Relaxed crystal structures

LaTe2 (Pma2), relaxed in r2SCAN+rVV10:
{"group": "Pma2", "cell": {"a": 9.177, "b": 4.559, "c": 9.191}, "sites": [["La", "2a", 0, 0, 0], ["La", "2c", 0.25, 0.4753, 0.4531], ["Te", "2a", 0, 0, 0.36], ["Te", "2b", 0, 0.5, 0.7279], ["Te", "2c", 0.25, 0.4939, 0.0933], ["Te", "2c", 0.25, 0.942, 0.7262]]}

LaRuGe (P4/nmm), relaxed in r2SCAN+rVV10:
{"group": "P4/nmm", "origin": 2, "cell": {"a": 4.322, "c": 7.013}, "sites": [["La", "2c", 0.25, 0.25, 0.69], ["Ru", "2a", 0.75, 0.25, 0], ["Ge", "2c", 0.25, 0.25, 0.1825]]}

LaMgPd (P-62m), relaxed in r2SCAN+rVV10:
{"group": "P-62m", "cell": {"a": 7.722, "c": 4.132}, "sites": [["La", "3f", 0.5817, 0, 0], ["Mg", "3g", 0.2333, 0, 0.5], ["Pd", "2d", "1/3", "2/3", 0.5], ["Pd", "1a", 0, 0, 0]]}

LiLa2Rh2 (P4/mbm), relaxed in r2SCAN+rVV10:
{"group": "P4/mbm", "cell": {"a": 7.679, "c": 3.838}, "sites": [["La", "4h", 0.1672, 0.6672, 0.5], ["Rh", "4g", 0.3642, 0.8642, 0], ["Li", "2a", 0, 0, 0]]}

Li2LaPd2 (I4/mmm), relaxed in r2SCAN+rVV10:
{"group": "I4/mmm", "cell": {"a": 3.897, "c": 12.71}, "sites": [["La", "2a", 0, 0, 0], ["Li", "4d", 0, 0.5, 0.25], ["Pd", "4e", 0, 0, 0.3925]]}

Li2LaNi2 (I4/mmm), relaxed in r2SCAN+rVV10:
{"group": "I4/mmm", "cell": {"a": 3.877, "c": 11.669}, "sites": [["La", "2a", 0, 0, 0], ["Li", "4d", 0, 0.5, 0.25], ["Ni", "4e", 0, 0, 0.4019]]}

LaPdSi3 (I4mm), relaxed in r2SCAN+rVV10:
{"group": "I4mm", "cell": {"a": 4.343, "c": 9.669}, "sites": [["La", "2a", 0, 0, 0], ["Pd", "2a", 0, 0, 0.648], ["Si", "2a", 0, 0, 0.3962], ["Si", "4b", 0, 0.5, 0.2608]]}

LaRh2Be2 (I4/mmm), relaxed in r2SCAN+rVV10:
{"group": "I4/mmm", "cell": {"a": 3.945, "c": 10.074}, "sites": [["La", "2a", 0, 0, 0], ["Be", "4d", 0, 0.5, 0.25], ["Rh", "4e", 0, 0, 0.3618]]}

Li2LaPd2 (I4/mmm), relaxed in PBEsol:
{"group": "I4/mmm", "cell": {"a": 3.859, "c": 12.749}, "sites": [["La", "2a", 0, 0, 0], ["Li", "4d", 0, 0.5, 0.25], ["Pd", "4e", 0, 0, 0.3933]]}
